Relaxed point defects in Ca2WO5 (P21/c)

Each is one defect in a periodic cell, named by the atoms that it adds and removes. Nearby atoms may have rearranged, and its site needn't be the most stable one. Unless it was free, the lattice is the bulk crystal's, which may come from another functional.

One interstitial F atom (Ca32FO80W16, charge -1), loosely relaxed in r2SCAN:
129
Lattice="-3.811 0 -10.4533 7.4351 -10.5699 0.0016 -7.4351 -10.5699 -0.0016" pbc="T T T"
O 1.775 -11.265 -10.443
W -11.145 -10.561 -10.398
W -3.724 -10.581 -10.446
O -1.937 -9.899 -10.434
O -6.976 -8.934 -9.772
O 0.362 -14.251 -9.69
O 0.47 -8.95 -9.697
O -7.096 -14.277 -9.639
O -4.304 -14.441 -9.353
O -4.348 -3.889 -9.449
O -4.196 -9.186 -9.268
O -4.121 -19.703 -9.216
Ca -1.762 -18.475 -9.089
Ca -1.734 -13.158 -9.14
Ca -1.744 -7.871 -9.103
O -3.618 -6.438 -9.059
Ca -1.731 -2.608 -9.081
O -3.487 -16.914 -8.964
O -3.534 -11.699 -8.928
O -3.523 -1.103 -8.875
O -0.3 -16.696 -8.723
O -0.298 -11.377 -8.713
O -7.714 -11.315 -8.741
O -0.176 -6.2 -8.746
Ca -5.703 -12.8 -8.471
Ca 1.759 -12.782 -8.529
Ca -5.687 -7.553 -8.54
Ca 1.816 -7.483 -8.513
F -2.059 -4.529 -8.009
Ca -4.018 -4.96 -7.272
Ca -3.811 -15.398 -7.193
Ca -3.82 -10.178 -7.176
Ca 3.593 -10.124 -7.129
O -1.727 -14.026 -7.004
O -1.75 -8.759 -6.994
O -1.73 -19.354 -6.936
O 1.449 -14.293 -6.786
O -6.003 -9.061 -6.756
O 1.443 -8.987 -6.758
O -1.149 -2.696 -6.816
O -5.892 -14.278 -6.676
Ca -0.371 -5.051 -6.714
Ca -0.279 -15.828 -6.598
Ca -0.27 -10.533 -6.567
O 2.119 -11.766 -6.456
Ca -7.726 -10.621 -6.54
O -5.313 -11.771 -6.39
O -5.376 -6.556 -6.441
O 2.241 -6.506 -6.398
O -2.45 -16.876 -6.007
O -2.419 -11.598 -5.991
O -2.587 -6.342 -5.993
O -2.59 -0.866 -5.764
O -3.717 -3.285 -5.415
W 1.777 -13.195 -5.276
O -3.776 -8.656 -5.258
W -1.856 -7.886 -5.273
O -0.08 -7.195 -5.321
W -1.859 -18.481 -5.221
O -0.07 -17.839 -5.22
O -3.733 -13.908 -5.213
W -1.958 -13.257 -5.235
O -0.041 -12.557 -5.233
O 3.657 -8.585 -5.215
W -5.577 -8.011 -5.242
W 1.854 -7.929 -5.245
W -1.936 -2.532 -5.178
W -5.688 -13.155 -5.141
O -7.414 -12.427 -4.891
O -1.437 -4.256 -4.604
O -1.32 -14.859 -4.52
O -1.378 -9.53 -4.473
O -1.412 -20.076 -4.367
O 1.549 -14.678 -4.101
O 1.429 -9.37 -4.063
O -5.955 -14.646 -4.013
O -6.052 -9.389 -4.048
Ca -3.6 -5.312 -3.966
Ca -3.613 -15.916 -3.903
Ca -3.466 -10.611 -3.888
Ca 3.847 -10.582 -3.824
O -5.092 -12.173 -3.665
O 2.157 -12.16 -3.739
O -5.306 -6.892 -3.732
O 2.052 -6.849 -3.704
O -2.134 -17.641 -3.49
O -2.029 -12.422 -3.487
O -2.124 -7.105 -3.528
Ca -0.057 -5.699 -3.377
O -2.063 -1.799 -3.387
Ca 0.016 -16.303 -3.321
Ca -0.007 -11.031 -3.292
Ca -7.504 -10.956 -3.162
Ca 1.86 -13.664 -1.979
Ca -5.632 -8.373 -1.954
Ca 1.752 -8.356 -1.959
Ca -5.587 -13.662 -1.938
O -3.559 -9.751 -1.778
O -3.57 -4.488 -1.77
O -3.497 -15.063 -1.745
O 3.872 -9.722 -1.721
O -0.288 -14.788 -1.593
O -0.347 -4.236 -1.631
O -0.348 -9.55 -1.523
O -0.362 -20.066 -1.437
Ca -2.069 -18.533 -1.385
Ca -2.045 -7.981 -1.407
Ca -2.018 -13.295 -1.346
O 0.218 -6.761 -1.3
Ca -2.047 -2.745 -1.299
O 0.301 -17.312 -1.216
O 0.404 -12.031 -1.171
O 0.414 -1.437 -1.117
O -4.226 -12.214 -0.764
O 3.202 -12.188 -0.774
O 3.106 -6.934 -0.754
O -4.358 -6.918 -0.746
O -1.874 -16.54 -0.07
O -1.927 -5.987 -0.089
W 0.037 -5.292 -0.094
O 1.832 -4.668 -0.113
W -3.674 -15.911 -0.016
W 0.048 -15.841 -0.045
O 1.836 -15.161 -0.017
O -1.849 -11.288 -0.031
W -3.624 -10.602 -0.036
W 3.803 -10.585 -0.004
O -5.55 -9.904 -0.002
W -3.689 -5.33 -0.028

One interstitial F atom (Ca32FO80W16, charge +1), loosely relaxed in r2SCAN:
129
Lattice="-3.811 0 -10.4533 7.4351 -10.5699 0.0016 -7.4351 -10.5699 -0.0016" pbc="T T T"
O 1.762 -11.248 -10.444
W -3.816 -10.609 -10.447
W -0.109 -10.572 -10.439
O -1.942 -9.916 -10.404
W -3.816 -0.025 -10.436
O -7.04 -14.284 -9.676
O 0.402 -14.263 -9.656
O -6.985 -8.962 -9.745
O 0.504 -8.958 -9.726
O -4.254 -14.434 -9.363
O -4.288 -3.869 -9.39
O -4.177 -9.163 -9.287
O -4.032 -19.728 -9.208
Ca -1.752 -18.48 -9.154
Ca -1.737 -13.163 -9.144
Ca -1.748 -7.887 -9.122
Ca -1.737 -2.606 -9.066
O -3.539 -6.392 -8.999
O -3.488 -16.919 -8.946
O -3.511 -11.679 -8.909
O -3.546 -1.13 -8.933
O -7.648 -11.397 -8.761
O -0.167 -6.233 -8.775
O -0.289 -16.719 -8.717
O -0.281 -11.374 -8.688
Ca -5.651 -7.525 -8.553
Ca -5.649 -12.783 -8.538
Ca 1.791 -12.756 -8.479
Ca 1.876 -7.549 -8.55
F -1.82 -4.348 -7.711
Ca -3.872 -15.362 -7.244
Ca -3.792 -10.156 -7.183
Ca -3.883 -4.932 -7.231
Ca 3.811 -10.229 -7.148
O -1.709 -14.045 -7.016
O -1.763 -8.72 -6.961
O -1.638 -19.334 -6.946
O 1.545 -14.263 -6.753
O -5.902 -9.037 -6.803
O 1.46 -9.038 -6.775
O -1.957 -1.992 -6.771
O -5.972 -14.253 -6.733
Ca -0.141 -5.327 -6.695
Ca -0.175 -15.79 -6.636
Ca -7.537 -10.637 -6.629
Ca -0.317 -10.503 -6.558
O -5.282 -11.778 -6.404
O -5.4 -6.507 -6.42
O 2.133 -6.489 -6.444
O 2.384 -11.792 -6.285
O -2.519 -16.838 -6.062
O -2.413 -11.618 -5.989
O -2.598 -6.335 -5.906
W -1.961 -18.378 -5.35
O -2.09 -0.231 -5.356
O -0.117 -17.871 -5.259
O -3.741 -13.911 -5.252
W -1.923 -13.278 -5.265
O -0.017 -12.568 -5.291
O 3.654 -8.551 -5.332
W -5.631 -7.993 -5.259
W 1.786 -7.948 -5.283
O -0.089 -7.27 -5.268
W -5.643 -13.187 -5.182
W 1.798 -13.21 -5.205
O -3.802 -8.663 -5.19
W -1.935 -7.918 -5.212
O -3.68 -3.27 -5.147
O -7.432 -12.487 -5.021
W -1.912 -2.55 -5.05
O -1.243 -4.201 -4.813
O -1.329 -14.905 -4.547
O -1.658 -20.294 -4.413
O -1.406 -9.555 -4.442
O 1.567 -14.719 -4.074
O -6.186 -9.376 -4.121
O 1.464 -9.396 -4.077
O -5.919 -14.67 -4.038
Ca -3.64 -15.903 -3.873
Ca -3.456 -10.678 -3.881
Ca -3.661 -5.37 -3.882
Ca 3.596 -10.557 -3.784
O -5.194 -12.149 -3.686
O -5.324 -6.923 -3.724
O 2.088 -6.88 -3.739
O -2.104 -17.78 -3.554
O 2.037 -12.182 -3.635
O -2.015 -12.477 -3.504
O -2.085 -7.087 -3.477
Ca 0.018 -16.326 -3.312
Ca -0.028 -11.048 -3.266
Ca -0.018 -5.723 -3.337
O -2.141 -1.823 -3.346
Ca -7.48 -11.016 -3.199
Ca -5.622 -8.406 -1.969
Ca -5.574 -13.671 -1.932
Ca 1.856 -13.697 -1.931
Ca 1.753 -8.355 -1.946
O -3.498 -15.075 -1.763
O -3.519 -9.765 -1.789
O 3.827 -9.735 -1.725
O -3.531 -4.49 -1.744
O -0.274 -14.814 -1.593
O -0.325 -4.228 -1.608
O -0.371 -20.076 -1.489
O -0.297 -9.541 -1.534
Ca -2.122 -18.568 -1.37
Ca -2.022 -7.994 -1.367
Ca -2.017 -13.318 -1.339
O 0.27 -6.744 -1.256
O 0.364 -17.33 -1.2
Ca -2.056 -2.747 -1.211
O 0.419 -1.441 -1.155
O 0.416 -12.046 -1.143
O -4.206 -12.227 -0.796
O 3.222 -12.209 -0.754
O -4.302 -6.931 -0.763
O 3.135 -6.932 -0.794
O -1.851 -16.556 -0.084
O -1.848 -11.272 -0.052
W -3.71 -10.59 -0.054
W 0.046 -5.28 -0.057
O 1.86 -4.657 -0.052
W -3.665 -15.912 -0.018
W 0.053 -15.87 -0.046
O 1.862 -15.194 -0.002
O -5.555 -9.942 -0.034
O -1.886 -5.98 -0.045
W -3.678 -5.335 -0.008

One interstitial F atom (Ca32FO80W16, atomic moments summing to 0.9 μB), loosely relaxed in r2SCAN:
129
Lattice="-3.811 0 -10.4533 7.4351 -10.5699 0.0016 -7.4351 -10.5699 -0.0016" pbc="T T T"
O 1.774 -11.26 -10.434
W -11.15 -10.559 -10.408
W -3.725 -10.584 -10.449
W -0.013 -10.588 -10.447
O -1.938 -9.904 -10.423
O -6.993 -8.937 -9.776
O 0.376 -14.254 -9.676
O 0.469 -8.947 -9.701
O -7.094 -14.285 -9.632
O -4.302 -14.44 -9.366
O -4.339 -3.881 -9.441
O -4.206 -9.188 -9.278
O -4.115 -19.701 -9.222
Ca -1.757 -18.473 -9.132
Ca -1.731 -13.156 -9.144
Ca -1.753 -7.872 -9.116
Ca -1.727 -2.602 -9.097
O -3.488 -16.912 -8.96
O -3.611 -6.429 -9.043
O -3.537 -11.698 -8.926
O -3.514 -1.095 -8.88
O -7.688 -11.329 -8.754
O -0.181 -6.212 -8.752
O -0.304 -16.703 -8.727
O -0.294 -11.373 -8.701
Ca -5.693 -12.793 -8.492
Ca 1.777 -12.769 -8.512
Ca -5.69 -7.555 -8.549
Ca 1.818 -7.491 -8.526
F -2.034 -4.495 -7.96
Ca -4.005 -4.967 -7.265
Ca -3.851 -15.381 -7.218
Ca -3.825 -10.182 -7.182
Ca 3.631 -10.113 -7.145
O -1.706 -19.339 -6.954
O -1.716 -14.033 -7.015
O -1.777 -8.732 -6.985
O 1.486 -14.273 -6.775
O -5.978 -9.063 -6.777
O 1.424 -8.996 -6.767
O -1.298 -2.544 -6.798
O -5.936 -14.266 -6.684
Ca -0.332 -5.104 -6.733
Ca -0.232 -15.811 -6.622
Ca -7.666 -10.659 -6.56
Ca -0.305 -10.512 -6.571
O -5.324 -11.778 -6.386
O 2.214 -11.763 -6.406
O -5.425 -6.543 -6.438
O 2.204 -6.497 -6.414
O -2.496 -16.87 -6.021
O -2.421 -11.613 -5.995
O -2.607 -6.32 -5.949
O -2.388 -0.671 -5.676
O -3.681 -3.215 -5.354
W -1.884 -18.434 -5.292
W -1.972 -13.28 -5.252
W 1.748 -13.172 -5.255
O -0.039 -12.55 -5.261
O 3.642 -8.57 -5.276
W -5.577 -8.025 -5.254
W -1.862 -7.876 -5.259
W 1.846 -7.934 -5.267
O -0.091 -7.195 -5.319
O -0.099 -17.863 -5.233
O -3.734 -13.934 -5.239
O -3.79 -8.662 -5.239
W -5.683 -13.166 -5.133
W -1.923 -2.585 -5.093
O -7.407 -12.469 -4.85
O -1.345 -4.252 -4.618
O -1.305 -14.88 -4.545
O -1.384 -9.523 -4.472
O -1.545 -20.17 -4.41
O 1.601 -14.684 -4.105
O -6.124 -9.383 -4.078
O 1.443 -9.379 -4.07
O -5.915 -14.668 -4.007
Ca -3.631 -15.922 -3.882
Ca -3.439 -10.63 -3.887
Ca -3.63 -5.343 -3.924
Ca 3.731 -10.55 -3.809
O -5.067 -12.181 -3.675
O 2.107 -12.157 -3.702
O -5.32 -6.905 -3.739
O 2.056 -6.866 -3.715
O -2.13 -17.715 -3.516
O -2.013 -12.451 -3.503
O -2.118 -7.101 -3.51
Ca -0.019 -5.725 -3.355
O -2.117 -1.798 -3.369
Ca 0.033 -16.308 -3.325
Ca -0.016 -11.027 -3.283
Ca -7.552 -10.95 -3.164
Ca 1.863 -13.669 -1.963
Ca -5.63 -8.384 -1.966
Ca 1.753 -8.359 -1.953
Ca -5.59 -13.658 -1.936
O -3.55 -9.756 -1.788
O -3.56 -4.479 -1.763
O -3.493 -15.062 -1.747
O 3.856 -9.727 -1.716
O -0.278 -14.8 -1.603
O -0.346 -4.242 -1.631
O -0.334 -9.55 -1.528
O -0.371 -20.061 -1.446
Ca -2.09 -18.54 -1.369
Ca -2.035 -7.986 -1.396
Ca -2.003 -13.305 -1.348
O 0.233 -6.764 -1.282
Ca -2.042 -2.749 -1.253
O 0.314 -17.318 -1.214
O 0.399 -12.038 -1.168
O 0.39 -1.438 -1.132
O -4.237 -12.219 -0.764
O 3.203 -12.192 -0.762
O -4.348 -6.912 -0.761
O 3.115 -6.931 -0.768
O -1.87 -16.542 -0.072
O -1.847 -11.287 -0.05
O -1.92 -5.986 -0.082
W 0.041 -5.288 -0.085
O 1.837 -4.669 -0.104
W -3.669 -15.911 -0.018
W 0.056 -15.847 -0.048
O 1.842 -15.166 -0.013
W -3.621 -10.608 -0.049
O -5.552 -9.914 -0.02
W -3.681 -5.329 -0.024
